Relaxed structures from a DFT study of a C vacancy near the interface of SiO2 on the polar faces of 4H-SiC

They can include metastable forms and reference structures, such as a clean host or a free molecule. Learned potentials proposed many of the starting structures, and made any amorphous part.

A periodic cell (C90H8O63Si120, charge +2), relaxed in r2SCAN:
281
Lattice="11.0972 0 0 -0.4268 11.089 0 -0.8096 0.6209 25.9901" pbc="T T T"
Si 0.594 3.624 0.433
C 1.914 2.313 0.524
C 4.049 4.59 0.49
C 4.925 1.59 0.626
C 9.957 2.992 0.637
C 10.845 0.059 0.712
C 7.922 0.984 0.731
C 6.158 6.82 0.698
C 3.102 7.496 0.686
C 8.266 8.99 0.681
C 2.301 10.5 0.731
C 7.021 3.857 0.781
C 9.234 6.001 0.789
C 0.188 8.168 0.828
C 5.269 9.752 0.766
Si 3.608 2.857 1.174
Si 2.74 5.711 1.165
Si 1.446 0.647 1.289
Si 6.58 2.143 1.346
Si 5.741 5.106 1.292
Si 7.875 7.286 1.328
Si 4.862 8.023 1.329
Si 1.869 8.773 1.346
Si 7.01 10.277 1.257
Si 4.016 11.005 1.338
Si 9.632 1.34 1.418
Si 8.75 4.277 1.352
Si 9.975 9.45 1.352
Si -0.207 6.479 1.561
C 1.026 4.934 1.662
C 3.62 2.958 3.122
C 0.778 4.091 3.105
C 1.477 0.745 3.18
C 6.597 2.172 3.227
C 8.762 4.393 3.236
C 5.718 5.125 3.191
C 7.867 7.344 3.22
C 4.842 8.071 3.214
C 1.9 8.842 3.237
C 9.987 9.579 3.237
C 7.026 10.332 3.175
C 4.027 11.061 3.221
C 9.621 1.464 3.259
C -0.279 6.696 3.38
Si 3.184 1.22 3.838
Si 0.238 2.016 3.786
Si 5.325 3.401 3.842
Si 6.586 8.595 3.838
Si 6.17 0.453 3.855
Si 8.308 2.677 3.87
Si 2.427 4.189 3.906
Si 10.433 4.965 3.932
Si 7.451 5.625 3.855
Si 4.489 6.359 3.89
Si 9.528 7.906 3.93
Si 3.604 9.346 3.88
Si 0.587 10.111 3.868
Si 8.728 10.817 3.872
Si 1.346 7.269 4.001
C 6.172 0.456 5.742
C 3.192 1.222 5.736
C 0.221 1.998 5.696
C 8.3 2.68 5.746
C 5.319 3.417 5.736
C 7.445 5.638 5.74
C 6.587 8.607 5.729
C 2.372 4.177 5.761
C 10.442 4.904 5.786
C 4.455 6.385 5.755
C 1.486 7.133 5.805
C 9.567 7.875 5.795
C 3.608 9.348 5.761
C 0.619 10.097 5.756
C 8.73 10.818 5.751
Si 1.485 0.744 6.378
Si 9.591 1.46 6.356
Si 6.596 2.174 6.379
Si 3.638 2.926 6.412
Si 0.64 3.69 6.389
Si 8.723 4.4 6.387
Si 5.743 5.139 6.382
Si 2.773 5.895 6.434
Si -0.25 6.631 6.416
Si 7.854 7.374 6.386
Si 4.89 8.124 6.394
Si 1.914 8.884 6.424
Si 10.005 9.6 6.413
Si 7.022 10.327 6.394
Si 4.045 11.076 6.396
C 9.595 1.446 8.23
C 7.859 7.377 8.248
C 1.479 0.732 8.267
C 6.59 2.172 8.254
C 3.624 2.93 8.292
C 0.653 3.679 8.254
C 8.733 4.403 8.25
C 5.731 5.155 8.25
C 2.762 5.893 8.299
C -0.215 6.633 8.267
C 4.889 8.112 8.273
C 1.907 8.854 8.29
C 10.015 9.592 8.283
C 7.022 10.327 8.278
C 4.039 11.071 8.282
Si -0.231 0.233 8.913
Si 7.888 0.966 8.916
Si 1.916 2.45 8.936
Si 10.045 3.154 8.859
Si 6.998 3.899 8.854
Si 4.041 4.652 8.942
Si 1.053 5.395 8.936
Si 9.157 6.159 8.85
Si 6.166 6.876 8.911
Si 3.193 7.621 8.941
Si 0.196 8.357 8.923
Si 8.3 9.095 8.917
Si 5.316 9.835 8.934
Si 2.334 10.584 8.924
Si 4.895 1.696 8.955
C 10.057 3.139 10.713
C 6.989 3.89 10.697
C 9.164 6.162 10.688
C 7.889 0.966 10.823
C 1.913 2.454 10.833
C 4.043 4.652 10.835
C 1.055 5.386 10.831
C 6.168 6.872 10.796
C 3.196 7.615 10.832
C 0.196 8.341 10.8
C 8.301 9.088 10.802
C 5.315 9.829 10.829
C 2.329 10.573 10.803
C -0.662 11.322 10.799
C 4.888 1.693 10.872
Si 8.737 4.396 11.123
Si 1.476 0.721 11.426
Si 5.777 5.134 11.412
Si -0.255 6.605 11.419
Si 7.885 7.342 11.41
Si 1.899 8.847 11.437
Si 10.017 9.59 11.413
Si 9.593 1.469 11.471
Si 6.614 2.204 11.468
Si 3.607 2.941 11.518
Si 0.608 3.664 11.476
Si 2.769 5.888 11.477
Si 4.907 8.105 11.485
Si 7.028 10.323 11.454
Si 4.026 11.041 11.493
C 8.745 4.375 12.844
C 1.481 0.716 13.277
C 5.822 5.117 13.285
C -0.28 6.573 13.312
C 7.906 7.309 13.298
C 1.883 8.837 13.304
C 10.021 9.6 13.277
C 7.028 10.317 13.336
C 9.59 1.491 13.444
C 6.626 2.211 13.395
C 0.57 3.663 13.42
C 2.789 5.898 13.374
C 4.926 8.093 13.419
C 4.022 11.017 13.405
C 3.589 2.956 13.471
Si 7.643 5.476 13.82
Si 8.361 2.916 13.905
Si 10.201 4.831 13.873
Si 4.562 6.335 13.946
Si 1.426 7.113 13.916
Si 9.602 7.855 13.866
Si 0.622 10.084 13.902
Si 6.172 0.459 13.974
Si 3.168 1.182 13.982
Si 0.232 1.911 14.014
Si 5.354 3.447 13.98
Si 6.669 8.565 13.983
Si 8.734 10.815 13.952
Si 2.254 4.23 14.055
Si 3.561 9.252 14.05
C 8.725 4.446 15.168
H 1.261 7.189 15.361
O 9.548 7.985 15.493
O 0.674 10.244 15.545
O 6.046 0.437 15.584
O 2.962 1.056 15.612
O 5.518 3.652 15.609
O 4.804 6.193 15.571
O 6.998 8.597 15.612
O 8.738 10.554 15.582
O 0.439 1.693 15.671
O 2.002 4.502 15.666
O 3.333 8.965 15.661
Si 1.536 0.572 16.246
Si 8.495 9.041 16.156
H 8.704 4.486 16.254
Si 5.195 4.94 16.542
Si 6.236 0.73 17.148
H 10.418 1.759 17.11
Si 2.406 5.15 17.106
O 2.44 6.764 17.096
Si 3.088 8.255 17.12
O 7.457 1.774 17.293
O 3.887 4.592 17.423
O 6.288 5.296 17.671
O 8.77 8.968 17.722
O 4.903 1.42 17.772
O 4.553 8.172 17.785
O 6.115 10.385 17.849
O 1.214 11.51 17.846
O 10.02 1.503 17.954
O 2.101 9.116 18.07
O 1.503 4.578 18.319
Si 8.608 2.128 18.371
O 8.724 3.749 18.51
Si 5.6 9.055 18.627
O 8.964 6.462 18.675
Si 8.405 7.966 18.935
Si 1.482 10.324 18.949
O 6.793 8.05 19.047
Si 4.584 2.203 19.157
O 3.019 2.588 19.258
Si 5.903 5.034 19.266
O 5.517 3.473 19.41
Si 8.717 5.059 19.463
Si 1.9 3.678 19.619
O 0.087 9.983 19.686
O 8.152 1.403 19.753
H 4.851 5.918 19.758
O 4.873 9.56 19.967
O 0.551 2.95 20.148
O 7.255 5.222 20.142
O 2.512 10.671 20.174
O 4.978 1.166 20.33
O 9.069 8.535 20.284
O 9.83 4.838 20.613
Si 4.064 10.755 20.66
Si -0.997 9.646 20.83
O 2.445 4.628 20.854
Si 8.679 1.122 21.244
Si -0.5 3.551 21.231
O 9.258 10.941 21.32
O 9.537 2.434 21.685
O 1.03 6.658 21.754
Si 1.641 5.202 22.136
O -0.257 8.97 22.123
O 7.372 0.886 22.204
O 4.512 10.621 22.223
O 0.422 4.152 22.45
Si 0.123 7.546 22.75
Si 5.632 11.48 23.027
O 9.886 6.684 23.137
O 2.525 5.485 23.482
O 5.25 1.56 23.777
O 8.501 4.383 23.997
O 1.024 7.73 24.123
O 4.037 3.637 24.227
O 2.69 1.424 24.318
O 9.605 1.962 24.261
Si 9.459 5.694 24.324
O 5.099 5.917 24.311
O 3.86 8.047 24.32
O 6.658 8.182 24.287
O 2.272 9.941 24.336
O 8.709 10.293 24.315
O 6.145 10.604 24.288
O -0.021 11.269 24.291
Si 3.676 5.136 24.549
Si 4.097 2.129 24.713
Si 5.302 7.449 24.816
Si 2.346 8.398 24.773
Si 7.299 9.622 24.81
Si 9.592 11.585 24.828
Si 8.582 3.039 24.931
Si 1.479 11.221 24.865
O -0.275 5.098 25.014
O 7.279 2.067 25.309
O 8.667 6.703 25.35
H 1.294 2.705 25.455
H 6.231 4.483 25.676
H -0.65 8.719 25.724
H 4.437 10.383 25.662

A periodic cell (C90H8O63Si120, charge +3, net moment 1 μB), relaxed in r2SCAN:
281
Lattice="11.0972 0 0 -0.4268 11.089 0 -0.8096 0.6209 25.9901" pbc="T T T"
C 4.067 4.624 0.428
C 4.924 1.642 0.633
C 3.171 7.631 0.573
C 10.845 0.116 0.745
C 7.951 1.046 0.722
C 1.877 2.38 0.737
C 0.946 5.293 0.653
Si 2.744 5.856 0.684
C 6.158 6.867 0.666
C 8.275 9.03 0.685
C 2.315 10.556 0.735
C 10.002 3.058 0.769
C 7.018 3.897 0.766
C 9.183 6.066 0.795
C 0.177 8.293 0.777
C 5.294 9.816 0.769
Si 3.611 2.891 1.194
Si 7.03 10.324 1.247
Si 6.587 2.178 1.335
Si 0.597 3.571 1.35
Si 5.735 5.148 1.258
Si 7.857 7.327 1.326
Si 4.888 8.081 1.299
Si 1.881 8.82 1.305
Si 4.027 11.047 1.342
Si 1.45 0.655 1.356
Si 8.729 4.32 1.37
Si -0.227 6.593 1.395
Si 9.976 9.507 1.354
Si 9.627 1.367 1.474
C 3.613 2.939 3.137
C 1.469 0.667 3.243
C 6.586 2.159 3.224
C 0.623 3.632 3.239
C 8.723 4.363 3.247
C 5.683 5.12 3.169
C 7.876 7.318 3.215
C 4.854 8.065 3.193
C 1.922 8.783 3.205
C 10.001 9.521 3.242
C 7.027 10.313 3.176
C 4.029 11.049 3.225
C 9.6 1.395 3.314
C -0.188 6.555 3.259
Si 5.309 3.388 3.84
Si 7.434 5.604 3.848
Si 6.599 8.577 3.828
Si 6.169 0.435 3.853
Si 3.174 1.179 3.853
Si 0.204 1.888 3.913
Si 8.292 2.635 3.882
Si 2.315 4.058 3.886
Si 10.431 4.845 3.887
Si 4.504 6.372 3.887
Si 1.46 7.118 3.914
Si 9.584 7.812 3.877
Si 3.606 9.323 3.861
Si 0.609 10.026 3.873
Si 8.722 10.755 3.888
C 6.168 0.421 5.745
C 5.308 3.385 5.736
C 2.338 4.13 5.75
C 7.433 5.599 5.736
C 4.449 6.349 5.745
C 6.585 8.569 5.724
C 3.181 1.181 5.751
C 0.198 1.904 5.785
C 8.293 2.635 5.762
C 10.437 4.854 5.762
C 1.49 7.08 5.767
C 9.584 7.807 5.757
C 3.605 9.311 5.751
C 0.622 10.032 5.764
C 8.723 10.758 5.769
Si 1.479 0.675 6.405
Si 9.573 1.399 6.387
Si 6.586 2.138 6.379
Si 3.622 2.888 6.401
Si 0.617 3.63 6.395
Si 8.719 4.361 6.372
Si 5.734 5.103 6.374
Si 2.758 5.85 6.411
Si -0.234 6.577 6.384
Si 7.86 7.331 6.361
Si 4.885 8.089 6.383
Si 1.911 8.819 6.404
Si 10.008 9.536 6.398
Si 7.014 10.284 6.394
Si 4.039 11.035 6.392
C 8.726 4.364 8.248
C 5.723 5.116 8.247
C 7.86 7.338 8.234
C 1.477 0.676 8.29
C 9.575 1.397 8.26
C 6.579 2.131 8.26
C 3.611 2.891 8.289
C 0.639 3.634 8.267
C 2.757 5.847 8.289
C -0.215 6.587 8.252
C 4.884 8.071 8.268
C 1.906 8.804 8.283
C 10.01 9.541 8.279
C 7.012 10.284 8.283
C 4.033 11.027 8.285
Si 6.989 3.86 8.845
Si 9.158 6.121 8.834
Si 7.873 0.92 8.924
Si 1.908 2.403 8.936
Si 10.031 3.112 8.863
Si 4.033 4.611 8.933
Si 1.049 5.352 8.928
Si 6.164 6.838 8.896
Si 3.189 7.574 8.931
Si 0.196 8.308 8.911
Si 8.296 9.052 8.909
Si 5.309 9.791 8.93
Si 2.332 10.53 8.925
Si -0.665 11.271 8.916
Si 4.883 1.654 8.95
C 10.05 3.098 10.73
C 6.98 3.852 10.694
C 9.159 6.126 10.681
C 7.876 0.927 10.832
C 1.905 2.415 10.837
C 4.035 4.615 10.833
C 1.05 5.348 10.83
C 6.164 6.835 10.789
C 3.191 7.574 10.83
C 0.191 8.3 10.797
C 8.294 9.05 10.801
C 5.308 9.789 10.831
C 2.325 10.53 10.809
C -0.67 11.281 10.805
C 4.878 1.655 10.874
Si 8.714 4.373 11.116
Si 1.468 0.683 11.429
Si 5.764 5.102 11.406
Si -0.262 6.569 11.419
Si 7.875 7.31 11.405
Si 1.892 8.807 11.439
Si 10.008 9.55 11.416
Si 9.581 1.429 11.48
Si 6.602 2.168 11.471
Si 3.599 2.908 11.522
Si 0.602 3.63 11.483
Si 2.761 5.852 11.477
Si 4.898 8.068 11.483
Si 7.016 10.285 11.459
Si 4.018 11.004 11.498
C 8.76 4.319 12.841
C 1.48 0.678 13.279
C 5.826 5.076 13.28
C -0.282 6.533 13.315
C 7.907 7.264 13.295
C 1.879 8.796 13.307
C 10.019 9.557 13.28
C 7.024 10.276 13.341
C 9.588 1.448 13.448
C 6.623 2.174 13.398
C 0.571 3.625 13.423
C 2.788 5.86 13.376
C 4.925 8.053 13.417
C 4.021 10.977 13.411
C 3.587 2.921 13.475
Si 7.633 5.443 13.826
Si 8.353 2.876 13.915
Si 10.2 4.797 13.883
Si 1.421 7.077 13.928
Si 9.597 7.819 13.878
Si 0.617 10.049 13.915
Si 6.166 0.426 13.992
Si 3.164 1.149 13.989
Si 0.229 1.876 14.027
Si 5.349 3.413 13.993
Si 4.556 6.301 13.953
Si 6.661 8.53 13.993
Si 8.728 10.776 13.963
Si 2.248 4.199 14.073
Si 3.554 9.217 14.062
C 8.71 4.417 15.162
H 1.255 7.151 15.372
O 9.538 7.949 15.502
O 6.049 0.423 15.598
O 2.962 1.026 15.613
O 5.521 3.627 15.614
O 4.804 6.158 15.57
O 6.994 8.56 15.615
O 0.671 10.219 15.553
O 8.734 10.518 15.586
O 0.441 1.666 15.675
O 1.982 4.484 15.675
O 3.324 8.93 15.665
H 8.681 4.465 16.248
Si 8.489 9.009 16.17
Si 1.538 0.548 16.256
Si 5.187 4.911 16.555
Si 2.391 5.127 17.124
O 2.438 6.742 17.106
Si 3.083 8.235 17.138
Si 6.231 0.73 17.168
H 10.427 1.775 17.154
O 7.459 1.771 17.302
O 3.872 4.558 17.419
O 6.276 5.278 17.678
O 8.76 8.959 17.731
O 4.896 1.431 17.771
O 4.554 8.161 17.785
O 1.231 11.508 17.849
O 6.101 10.382 17.866
O 10.014 1.507 17.985
O 2.097 9.107 18.076
O 1.486 4.557 18.334
Si 8.602 2.146 18.387
O 8.727 3.769 18.499
Si 5.588 9.048 18.642
O 8.958 6.473 18.695
Si 8.396 7.972 18.96
Si 1.479 10.319 18.957
O 6.784 8.048 19.062
Si 4.564 2.2 19.166
O 2.999 2.581 19.28
Si 5.893 5.029 19.28
O 5.494 3.472 19.426
Si 8.712 5.066 19.475
Si 1.881 3.671 19.65
O 0.056 10.009 19.644
O 8.13 1.457 19.777
H 4.842 5.923 19.756
O 4.846 9.543 19.974
O 7.246 5.215 20.149
O 0.535 2.962 20.209
O 2.496 10.655 20.193
O 4.965 1.152 20.324
O 9.056 8.565 20.299
O 9.819 4.855 20.629
Si 4.054 10.746 20.673
Si 10.086 9.696 20.81
O 2.433 4.637 20.867
Si 8.657 1.163 21.268
Si -0.518 3.583 21.284
O 9.241 10.983 21.306
O 9.512 2.469 21.733
O 1.058 6.702 21.744
Si 1.638 5.238 22.14
O -0.217 9.051 22.081
O 7.35 0.919 22.221
O 4.52 10.625 22.228
O 0.4 4.22 22.494
Si 0.189 7.646 22.722
Si 5.621 11.493 23.049
O 9.957 6.813 23.179
O 2.541 5.499 23.48
O 5.207 1.519 23.84
O 1.148 7.906 24.039
O 8.77 4.473 24.083
O 4.186 3.689 24.19
O 3.953 8.197 24.237
O 9.758 2.052 24.314
O 5.116 6.006 24.263
O 6.709 8.242 24.259
O 2.392 10.155 24.29
O 8.717 10.381 24.322
O 6.155 10.641 24.313
O -0.005 11.255 24.315
O 2.603 1.626 24.37
Si 9.553 5.878 24.415
Si 3.738 5.164 24.498
Si 4.083 2.197 24.727
Si 2.457 8.602 24.673
Si 5.344 7.529 24.775
Si 7.327 9.675 24.813
Si 1.491 11.348 24.872
Si 9.626 11.641 24.86
Si 8.772 3.131 25.02
O -0.13 5.589 25.232
O 7.425 2.151 25.319
O 8.575 6.79 25.346
H 0.98 3.005 25.631
H 6.244 4.5 25.661
H -0.66 8.876 25.671
H 4.462 10.451 25.665

A periodic cell (C90H8O63Si120, charge +3, net moment 1 μB), relaxed in r2SCAN:
281
Lattice="11.0972 0 0 -0.4268 11.089 0 -0.8096 0.6209 25.9901" pbc="T T T"
Si 0.59 3.686 0.445
C 4.076 4.633 0.438
C 4.921 1.644 0.634
C 1.898 2.375 0.576
C 3.16 7.622 0.61
C 10.839 0.121 0.73
C 9.953 3.047 0.669
C 6.163 6.869 0.682
C 8.272 9.035 0.693
C 2.303 10.564 0.727
C 7.923 1.032 0.753
C 7.019 3.902 0.787
C 9.236 6.046 0.79
C 0.182 8.27 0.81
C 5.284 9.816 0.773
Si 2.777 5.847 0.856
Si 3.601 2.91 1.175
C 1.1 5.275 1.235
Si 1.437 0.693 1.319
Si 5.741 5.153 1.276
Si 7.878 7.323 1.319
Si 4.886 8.085 1.312
Si 1.878 8.829 1.322
Si 7.018 10.322 1.268
Si 4.017 11.055 1.341
Si 9.63 1.388 1.447
Si 6.576 2.186 1.358
Si 8.744 4.321 1.365
Si 9.974 9.511 1.358
Si -0.205 6.582 1.498
C 3.601 2.976 3.124
C 1.462 0.72 3.213
C 6.579 2.186 3.24
C 8.724 4.392 3.248
C 5.685 5.145 3.184
C 7.872 7.343 3.218
C 4.844 8.088 3.206
C 1.91 8.82 3.222
C 9.989 9.565 3.247
C 7.017 10.336 3.189
C 4.019 11.077 3.226
C 9.595 1.441 3.293
C -0.238 6.635 3.347
C 0.637 3.739 3.408
Si 3.166 1.222 3.844
Si 5.303 3.416 3.843
Si 6.59 8.599 3.837
Si 6.16 0.463 3.861
Si 0.201 1.941 3.878
Si 8.29 2.67 3.887
Si 2.358 4.154 3.896
Si 10.402 4.918 3.922
Si 7.43 5.632 3.856
Si 4.489 6.39 3.903
Si 9.553 7.872 3.914
Si 3.599 9.354 3.871
Si 0.598 10.078 3.869
Si 8.717 10.801 3.886
Si 1.415 7.188 3.967
C 3.177 1.219 5.744
C 5.304 3.418 5.742
C 7.431 5.632 5.748
C 6.582 8.6 5.735
C 6.162 0.457 5.752
C 0.196 1.952 5.773
C 8.29 2.673 5.769
C 2.349 4.171 5.772
C 10.424 4.897 5.799
C 4.448 6.384 5.763
C 1.479 7.123 5.802
C 9.568 7.858 5.787
C 3.599 9.347 5.759
C 0.617 10.077 5.761
C 8.72 10.805 5.771
Si 1.477 0.717 6.397
Si 9.573 1.444 6.392
Si 6.582 2.175 6.387
Si 3.621 2.922 6.407
Si 0.618 3.671 6.405
Si 8.71 4.395 6.396
Si 5.732 5.133 6.386
Si 2.757 5.889 6.428
Si -0.251 6.623 6.413
Si 7.853 7.365 6.382
Si 4.88 8.125 6.389
Si 1.905 8.865 6.417
Si 10.003 9.584 6.406
Si 7.011 10.322 6.394
Si 4.033 11.073 6.394
C 1.475 0.712 8.282
C 9.579 1.442 8.271
C 6.58 2.172 8.272
C 3.611 2.92 8.292
C 0.63 3.666 8.283
C 8.721 4.397 8.271
C 5.723 5.143 8.265
C 2.75 5.884 8.299
C -0.229 6.62 8.278
C 7.859 7.367 8.257
C 4.877 8.108 8.269
C 1.899 8.841 8.292
C 10.01 9.579 8.283
C 7.01 10.322 8.281
C 4.03 11.065 8.287
Si -0.236 0.219 8.915
Si 7.872 0.957 8.925
Si 1.907 2.434 8.934
Si 10.018 3.157 8.898
Si 7 3.893 8.876
Si 4.02 4.641 8.925
Si 1.042 5.386 8.936
Si 9.15 6.139 8.868
Si 6.153 6.876 8.89
Si 3.181 7.612 8.933
Si 0.189 8.342 8.923
Si 8.294 9.095 8.899
Si 5.305 9.83 8.928
Si 2.328 10.568 8.926
Si 4.885 1.69 8.958
C 6.993 3.89 10.744
C 9.149 6.141 10.734
C 7.879 0.959 10.83
C 1.912 2.434 10.829
C 10.023 3.151 10.788
C 4.011 4.639 10.822
C 1.045 5.376 10.834
C 6.152 6.874 10.779
C 3.186 7.605 10.828
C 0.188 8.322 10.811
C 8.297 9.101 10.789
C 5.306 9.824 10.827
C 2.327 10.558 10.807
C -0.661 11.306 10.799
C 4.888 1.688 10.886
Si 8.715 4.4 11.251
Si 5.727 5.132 11.345
Si 7.871 7.374 11.344
Si 1.477 0.704 11.424
Si -0.254 6.587 11.44
Si 1.893 8.836 11.437
Si 10.018 9.578 11.412
Si 7.013 10.323 11.449
Si 9.591 1.437 11.468
Si 6.615 2.188 11.488
Si 3.601 2.926 11.52
Si 0.623 3.647 11.467
Si 2.751 5.886 11.47
Si 4.887 8.108 11.472
Si 4.018 11.032 11.496
C 8.686 4.418 13.073
C 5.738 5.132 13.235
C 1.489 0.696 13.274
C 7.875 7.372 13.258
C 1.876 8.825 13.304
C 10.019 9.568 13.277
C 7.018 10.322 13.331
C 9.612 1.436 13.403
C 6.651 2.198 13.431
C 0.61 3.625 13.371
C 2.767 5.895 13.37
C -0.282 6.536 13.352
C 4.904 8.099 13.406
C 4.019 11.011 13.408
C 3.606 2.949 13.484
Si 7.451 5.638 13.488
Si 10.311 4.76 13.942
Si 4.506 6.361 13.939
Si 1.422 7.112 13.932
Si 9.604 7.834 13.872
Si 0.622 10.069 13.905
Si 8.735 10.781 13.944
Si 6.162 0.449 13.987
Si 3.169 1.169 13.989
Si 0.245 1.884 14.005
Si 8.426 2.795 13.985
Si 5.372 3.436 13.986
Si 2.262 4.217 14.047
Si 6.624 8.603 13.978
Si 3.545 9.255 14.055
C 9.362 3.831 15.327
H 1.265 7.197 15.377
O 4.802 6.198 15.546
O 9.494 7.941 15.49
O 0.669 10.227 15.545
O 6.042 0.41 15.591
O 2.961 1.039 15.614
O 5.622 3.709 15.588
O 1.958 4.507 15.644
O 6.97 8.589 15.595
O 8.731 10.527 15.573
O 0.443 1.672 15.658
O 3.33 8.954 15.661
Si 1.534 0.554 16.25
Si 8.466 9.023 16.16
H 9.282 3.958 16.401
Si 5.2 4.962 16.538
H 10.411 1.76 17.126
Si 2.395 5.136 17.089
O 2.45 6.749 17.087
Si 3.089 8.246 17.127
Si 6.236 0.703 17.159
O 7.457 1.748 17.291
O 3.877 4.551 17.357
O 6.267 5.336 17.678
O 8.747 8.942 17.719
O 4.9 1.393 17.767
O 4.558 8.154 17.778
O 6.125 10.356 17.848
O 1.211 11.498 17.845
O 10.013 1.491 17.965
O 2.102 9.106 18.072
O 1.5 4.564 18.302
Si 8.595 2.106 18.384
O 8.698 3.731 18.513
Si 5.596 9.036 18.636
O 8.95 6.44 18.674
Si 8.398 7.944 18.946
Si 1.477 10.314 18.955
Si 4.579 2.19 19.147
O 6.786 8.032 19.067
O 3.016 2.579 19.233
Si 5.891 5.031 19.274
O 5.515 3.464 19.368
Si 8.704 5.042 19.472
Si 1.896 3.664 19.606
O 0.075 9.977 19.673
O 8.135 1.384 19.761
H 4.825 5.896 19.769
O 4.852 9.553 19.956
O 0.545 2.938 20.127
O 7.241 5.211 20.149
O 2.503 10.666 20.178
O 4.97 1.162 20.328
O 9.079 8.513 20.284
O 9.82 4.817 20.614
Si 4.057 10.751 20.661
O 2.449 4.618 20.831
Si -0.999 9.636 20.828
Si -0.497 3.532 21.224
Si 8.671 1.107 21.253
O 9.241 10.918 21.317
O 9.545 2.411 21.68
O 1.049 6.649 21.751
Si 1.652 5.186 22.12
O -0.235 8.974 22.111
O 7.363 0.888 22.212
O 4.519 10.607 22.215
O 0.436 4.136 22.428
Si 0.159 7.557 22.744
Si 5.625 11.471 23.032
O 9.921 6.704 23.148
O 2.547 5.448 23.464
O 5.219 1.518 23.796
O 8.445 4.42 24.005
O 1.101 7.785 24.089
O 4.19 3.678 24.216
O 2.657 1.555 24.338
O 9.592 2.022 24.278
Si 9.451 5.7 24.308
O 5.112 5.998 24.269
O 3.921 8.171 24.266
O 6.717 8.209 24.295
O 2.285 10.067 24.275
O 8.721 10.351 24.328
O 6.148 10.611 24.297
O -0.026 11.346 24.295
Si 3.733 5.156 24.508
Si 4.11 2.175 24.721
Si 2.406 8.529 24.703
Si 5.329 7.517 24.793
Si 7.324 9.66 24.82
Si 9.589 11.65 24.845
O -0.299 5.002 24.931
Si 1.475 11.32 24.857
Si 8.566 3.089 24.952
O 7.268 2.111 25.329
O 8.703 6.721 25.353
H 1.255 2.77 25.5
H 6.231 4.514 25.682
H -0.667 8.817 25.706
H 4.457 10.446 25.668
